Relaxed surfaces of AcRhSi3 (C2/m)

Miller indices refer to the conventional cell with roughly a = 10.9 Å, b = 4.4 Å, c = 17.3 Å, beta = 113.9°. A slab's termination, or an adsorbate's site, needn't be the most stable one. Unless it was free, the lattice is the bulk crystal's, which may come from another functional.

A (001) slab with AcSi4 beyond the crystal's formula (Ac5Rh4Si16), relaxed in r2SCAN:
25
Lattice="4.3712 0 0 -2.1856 5.4434 0 0 0 34.6454" pbc="T T F"
Si 0 3.689 8.107
Si 2.186 4.605 8.646
Ac 2.186 1.457 9.253
Si 0 3.863 10.479
Si 2.186 5.219 11
Rh 0 2.013 11.946
Si 2.186 2.946 12.37
Ac 0 5.197 13.343
Si 0 2.128 14.372
Si 2.186 3.427 14.964
Rh 0 0.272 15.866
Si 2.186 1.276 16.307
Ac 0 3.563 17.323
Si 0 0.407 18.339
Rh 2.186 1.412 18.779
Si 2.186 3.7 19.681
Si 0 4.999 20.273
Ac 0 1.93 21.302
Si 2.186 4.18 22.275
Rh 0 5.113 22.699
Si 2.186 1.908 23.646
Si 0 3.263 24.166
Ac 0 0.227 25.392
Si 2.186 2.522 26
Si 0 3.437 26.538

A (001) slab with Ac2Si4 beyond the crystal's formula (Ac10Rh8Si28), relaxed in r2SCAN:
46
Lattice="4.3712 0 0 0 10.8868 0 0 0 34.6454" pbc="T T F"
Si 0 3.728 8.114
Si 2.186 4.671 8.67
Ac 2.186 1.474 9.389
Ac 0 7.017 9.447
Si 2.186 9.333 10.395
Si 0 3.911 10.481
Si 2.186 5.24 11.027
Si 0 10.581 10.955
Rh 0 2.021 11.901
Rh 2.186 7.478 11.968
Si 2.186 2.953 12.379
Si 0 8.446 12.38
Ac 0 5.215 13.367
Ac 2.186 10.648 13.365
Si 0 2.124 14.349
Si 2.186 7.571 14.391
Si 2.186 3.408 14.951
Si 0 8.872 14.958
Rh 0 0.275 15.867
Rh 2.186 5.702 15.864
Si 2.186 1.276 16.317
Si 0 6.714 16.314
Ac 0 3.563 17.323
Ac 2.186 9.007 17.323
Si 0 0.412 18.331
Si 2.186 5.851 18.328
Rh 2.186 1.424 18.782
Rh 0 6.852 18.778
Si 2.186 3.719 19.694
Si 0 9.142 19.688
Si 0 5.002 20.297
Si 2.186 10.443 20.255
Ac 0 1.912 21.279
Ac 2.186 7.366 21.281
Si 2.186 4.174 22.267
Si 0 9.568 22.265
Rh 0 5.106 22.745
Rh 2.186 10.536 22.678
Si 2.186 1.886 23.619
Si 0 7.433 23.69
Si 0 3.216 24.164
Si 2.186 8.681 24.25
Ac 0 0.11 25.198
Ac 2.186 5.653 25.257
Si 2.186 2.456 25.976
Si 0 3.398 26.532

A (001) slab with Ac2Si6 beyond the crystal's formula (Ac10Rh8Si30), relaxed in r2SCAN:
48
Lattice="4.3712 0 0 0 10.8868 0 0 0 34.6454" pbc="T T F"
Si 0 3.67 8.112
Si 2.186 4.587 8.663
Si 0 9.882 8.867
Ac 2.186 1.426 9.266
Ac 0 6.844 9.393
Si 2.186 9.283 10.296
Si 0 3.844 10.487
Si 2.186 5.192 11.03
Si 0 10.701 11.071
Rh 2.186 7.486 11.911
Rh 0 2.022 11.966
Si 2.186 2.949 12.396
Si 0 8.432 12.378
Ac 0 5.21 13.36
Ac 2.186 10.635 13.363
Si 0 2.133 14.387
Si 2.186 7.564 14.356
Si 0 8.874 14.942
Si 2.186 3.434 14.97
Rh 0 0.269 15.878
Rh 2.186 5.718 15.871
Si 2.186 1.289 16.299
Si 0 6.713 16.305
Ac 0 3.563 17.323
Ac 2.186 9.007 17.323
Si 0 0.413 18.34
Si 2.186 5.837 18.346
Rh 2.186 1.409 18.774
Rh 0 6.857 18.767
Si 2.186 3.693 19.675
Si 0 9.14 19.703
Si 0 4.993 20.258
Si 2.186 10.45 20.289
Ac 0 1.917 21.285
Ac 2.186 7.379 21.282
Si 2.186 4.178 22.25
Si 0 9.581 22.268
Rh 0 5.105 22.68
Rh 2.186 10.528 22.735
Si 2.186 1.935 23.615
Si 0 7.313 23.574
Si 0 3.283 24.159
Si 2.186 8.73 24.349
Ac 0 0.283 25.252
Ac 2.186 5.701 25.379
Si 0 8.132 25.778
Si 2.186 2.54 25.982
Si 0 3.457 26.533

A (001) slab with Ac2Si6 beyond the crystal's formula (Ac10Rh8Si30), relaxed in r2SCAN:
48
Lattice="5.8658 0 0 -2.6084 8.1128 0 0 0 34.6454" pbc="T T F"
Si 4.976 2.614 8.119
Si 0.872 6.787 8.077
Si 4.995 0.336 8.643
Ac 2.075 1.53 9.23
Ac 3.868 5.555 9.177
Si 0.995 6.617 10.431
Si -0.608 2.728 10.47
Si 5.663 0.067 10.98
Si 1.403 4.167 11.033
Rh 3.489 3.31 11.93
Rh -0.729 7.36 11.917
Si 3.575 0.921 12.281
Si -0.645 4.969 12.283
Ac 0.585 2.107 13.347
Ac 2.23 6.18 13.356
Si 3.606 3.261 14.356
Si -0.62 7.318 14.353
Si 3.994 0.755 14.956
Si -0.252 4.805 14.956
Rh 1.879 3.954 15.849
Rh -2.348 8.012 15.863
Si 2.006 1.554 16.308
Si 3.622 5.608 16.334
Ac 4.936 2.729 17.323
Ac 0.698 6.784 17.322
Si 2.012 3.906 18.311
Si -2.238 7.959 18.337
Rh 2.116 1.502 18.782
Rh 3.755 5.56 18.796
Si 4.248 0.646 19.69
Si 0.02 4.709 19.689
Si 0.389 2.196 20.292
Si 2.028 6.253 20.29
Ac 3.404 3.334 21.29
Ac -0.817 7.407 21.299
Si 4.667 0.48 22.365
Si 0.413 4.544 22.362
Rh 0.497 2.154 22.728
Rh 2.145 6.204 22.715
Si -1.635 5.347 23.612
Si 2.579 1.334 23.665
Si 4.639 2.897 24.214
Si 0.376 6.786 24.176
Ac -2.307 7.984 25.416
Ac 1.766 3.959 25.469
Si 3.247 1.065 26.002
Si 0.658 6.9 26.526
Si 4.762 2.726 26.568

A (001) slab with Ac2Si2 beyond the crystal's formula (Ac10Rh8Si26), relaxed in r2SCAN:
44
Lattice="4.3712 0 0 0 10.8868 0 0 0 33.8916" pbc="T T F"
Si 0 9.946 8.456
Ac 2.186 1.587 9.13
Ac 0 6.872 9.135
Si 2.186 9.351 9.869
Si 0 3.883 10.037
Si 2.186 5.109 10.603
Si 0 10.71 10.703
Rh 2.186 7.501 11.467
Rh 0 2.04 11.614
Si 0 8.441 12.004
Si 2.186 2.991 12.058
Ac 0 5.217 13.001
Ac 2.186 10.644 12.996
Si 2.186 7.567 13.945
Si 0 2.133 14.023
Si 0 8.848 14.547
Si 2.186 3.438 14.596
Rh 0 0.259 15.491
Rh 2.186 5.726 15.489
Si 2.186 1.274 15.935
Si 0 6.716 15.944
Ac 0 3.563 16.946
Ac 2.186 9.007 16.946
Si 0 0.411 17.948
Si 2.186 5.852 17.956
Rh 2.186 1.401 18.403
Rh 0 6.868 18.401
Si 2.186 3.689 19.296
Si 0 9.165 19.344
Si 0 4.994 19.868
Si 2.186 10.446 19.947
Ac 0 1.909 20.891
Ac 2.186 7.37 20.896
Si 2.186 4.136 21.834
Si 0 9.572 21.887
Rh 0 5.087 22.277
Rh 2.186 10.512 22.424
Si 0 7.304 23.188
Si 2.186 2.018 23.289
Si 0 3.244 23.855
Si 2.186 8.662 24.023
Ac 0 0.255 24.757
Ac 2.186 5.54 24.762
Si 0 8.068 25.435

A (001) slab with Ac beyond the crystal's formula (Ac5Rh4Si12), relaxed in r2SCAN:
21
Lattice="4.3712 0 0 -2.1856 5.4434 0 0 0 31.7233" pbc="T T F"
Ac 2.186 1.622 8.14
Si 0 3.955 8.884
Si 2.186 5.146 9.498
Rh 0 2.039 10.45
Si 2.186 3.002 10.967
Ac 0 5.21 11.913
Si 0 2.128 12.893
Si 2.186 3.418 13.493
Rh 0 0.271 14.396
Si 2.186 1.269 14.866
Ac 0 3.563 15.862
Si 0 0.414 16.857
Rh 2.186 1.413 17.328
Si 2.186 3.708 18.231
Si 0 4.999 18.83
Ac 0 1.917 19.811
Si 2.186 4.124 20.757
Rh 0 5.088 21.273
Si 2.186 1.981 22.226
Si 0 3.172 22.839
Ac 0 0.062 23.583
